Relaxed point defects in RuMo2Ti2 (R-3m)

Each is one defect in a periodic cell, named by the atoms that it adds and removes. Nearby atoms may have rearranged, and its site needn't be the most stable one. Unless it was free, the lattice is the bulk crystal's, which may come from another functional.

One Ti vacancy (Mo22Ru11Ti21), relaxed in r2SCAN:
54
Lattice="-2.1686 -1.252 9.3613 -8.6742 2.504 -4.6807 2.1686 -8.7641 -4.6807" pbc="T T T"
Mo -6.506 -6.263 -6.571
Ti -6.509 -3.793 -5.543
Ru -4.297 -4.989 -4.688
Ru -6.506 -1.258 -4.686
Ti -2.184 -6.274 -3.796
Ti -4.351 -2.517 -3.794
Ti -6.516 1.259 -3.786
Mo -4.394 -7.483 -2.759
Mo -6.505 -3.817 -2.757
Mo 0.008 -7.523 -2.739
Mo -2.157 -3.75 -2.738
Mo -8.671 0.009 -2.74
Mo -4.34 -0.004 -2.744
Mo -4.329 -5.003 -1.95
Mo 0.003 -5.008 -1.937
Mo -6.501 -1.263 -1.938
Mo -2.158 -1.243 -1.935
Ti -6.504 -6.259 -0.899
Ti -2.162 -6.273 -0.889
Ti -8.667 -2.493 -0.886
Ti -4.338 -2.508 -0.894
Ti 0.002 -2.494 -0.891
Ti -6.528 1.258 -0.869
Ru -8.669 -7.509 -0.004
Ru -4.343 -7.51 -0.003
Ru -0.04 -7.488 -0.006
Ru -6.503 -3.76 -0.002
Ru -2.165 -3.754 0.001
Ru -8.676 -0.047 -0.005
Ru -4.34 0.003 -0.005
Ti -2.153 -8.769 0.886
Ti -8.672 -5.023 0.893
Ti -4.346 -5.009 0.881
Ti 0.016 -5.016 0.889
Ti -6.507 -1.235 0.885
Ti -2.16 -1.245 0.896
Mo -6.521 -6.27 1.944
Mo -2.178 -6.254 1.943
Mo -8.675 -2.52 1.943
Mo -4.337 -2.498 1.937
Mo -4.34 -7.516 2.743
Mo -0.003 -7.507 2.73
Mo -6.508 -3.753 2.745
Mo -2.169 -3.751 2.742
Mo -8.673 -0.005 2.734
Mo -4.347 0.006 2.742
Ti -2.157 -8.768 3.787
Ti -4.352 -5.016 3.797
Ti -6.506 -1.236 3.79
Ti -2.15 -1.236 3.809
Ru -2.17 -6.263 4.683
Ru -4.335 -2.499 4.678
Ti -2.166 -3.731 5.566
Mo -2.114 -1.219 6.599

One Mo vacancy (Mo21Ru11Ti22), relaxed in r2SCAN:
54
Lattice="-2.1686 -1.252 9.3613 -8.6742 2.504 -4.6807 2.1686 -8.7641 -4.6807" pbc="T T T"
Ti -6.507 -3.853 -5.595
Ru -4.308 -4.992 -4.661
Ru -6.504 -1.257 -4.683
Ti -6.504 -6.259 -3.845
Ti -2.161 -6.275 -3.791
Ti -4.347 -2.498 -3.795
Ti -6.541 1.267 -3.818
Mo -4.343 -7.51 -2.754
Mo -6.505 -3.762 -2.756
Mo 0.026 -7.532 -2.707
Mo -2.163 -3.754 -2.736
Mo -8.673 0.032 -2.704
Mo -4.349 0.005 -2.741
Mo -4.337 -5.006 -1.937
Mo 0.014 -5.037 -1.93
Mo -2.177 -1.254 -1.94
Mo -6.521 -1.226 -1.931
Ti -6.505 -6.26 -0.889
Ti -2.176 -6.26 -0.885
Ti -8.67 -2.512 -0.883
Ti -4.347 -2.497 -0.887
Ti 0.003 -2.511 -0.885
Ti -6.583 1.299 -0.914
Ru -4.335 -7.515 0
Ru -0.027 -7.498 0.021
Ru -6.506 -3.752 0
Ru -2.172 -3.758 0.002
Ru -8.674 -0.032 0.021
Ru -4.343 0.001 -0.001
Ti -2.171 -8.771 0.888
Ti -8.676 -5.054 0.865
Ti -4.349 -5.01 0.895
Ti 0.007 -4.993 0.889
Ti -6.496 -1.246 0.892
Ti -2.139 -1.233 0.864
Mo -2.177 -6.258 1.944
Mo -8.673 -2.524 1.95
Mo -4.329 -2.499 1.943
Mo -6.534 -6.279 1.972
Mo -4.368 -7.511 2.746
Mo -0.001 -7.504 2.739
Mo -6.514 -3.78 2.749
Mo -2.153 -3.73 2.749
Mo -8.666 -0.008 2.741
Mo -4.31 0.001 2.747
Ti -2.177 -8.766 3.795
Ti -4.327 -5 3.794
Ti -6.498 -1.256 3.789
Ti -2.086 -1.207 3.766
Ru -2.167 -6.26 4.684
Ru -4.334 -2.501 4.677
Ti -2.172 -3.753 5.57
Mo -2.163 -1.25 6.62
Ru -2.168 -1.255 9.308

One Ru vacancy (Mo22Ru10Ti22), relaxed in r2SCAN:
54
Lattice="-2.1686 -1.252 9.3613 -8.6742 2.504 -4.6807 2.1686 -8.7641 -4.6807" pbc="T T T"
Mo -6.504 -6.256 -6.679
Ti -6.502 -3.765 -5.575
Ru -4.331 -5.005 -4.671
Ru -6.513 -1.237 -4.682
Ti -6.516 -6.266 -3.801
Ti -2.167 -6.263 -3.796
Ti -4.347 -2.502 -3.796
Ti -6.567 1.29 -3.814
Mo -4.335 -7.51 -2.747
Mo -0.027 -7.496 -2.72
Mo -6.501 -3.756 -2.748
Mo -2.173 -3.764 -2.744
Mo -8.676 -0.031 -2.72
Mo -4.352 0.01 -2.748
Mo -2.199 -1.267 -1.963
Mo -4.348 -5.013 -1.932
Mo 0.002 -4.993 -1.934
Mo -6.502 -1.248 -1.935
Ti -6.567 -6.298 -0.867
Ti -2.177 -6.258 -0.883
Ti -8.675 -2.515 -0.878
Ti -4.336 -2.502 -0.882
Ti -0.002 -2.435 -0.869
Ti -6.512 1.26 -0.893
Ru -4.349 -7.513 0.003
Ru -0.005 -7.502 -0.002
Ru -6.509 -3.766 0.002
Ru -2.165 -3.746 -0.002
Ru -8.669 -0.01 0.002
Ru -4.325 0.001 -0.003
Ti -2.162 -8.772 0.893
Ti -8.672 -5.077 0.869
Ti -4.339 -5.01 0.882
Ti 0.001 -4.997 0.878
Ti -6.497 -1.254 0.883
Ti -2.107 -1.214 0.867
Mo -2.172 -6.264 1.935
Mo -8.676 -2.52 1.934
Mo -4.326 -2.499 1.932
Mo -6.475 -6.245 1.963
Mo -4.323 -7.522 2.748
Mo 0.002 -7.481 2.72
Mo -2.174 -3.756 2.748
Mo -6.501 -3.748 2.744
Mo -8.647 -0.016 2.72
Mo -4.339 -0.002 2.747
Ti -2.108 -8.802 3.814
Ti -4.327 -5.01 3.796
Ti -6.507 -1.249 3.796
Ti -2.158 -1.246 3.801
Ru -2.161 -6.275 4.682
Ru -4.343 -2.507 4.671
Ti -2.172 -3.747 5.575
Mo -2.17 -1.257 6.679
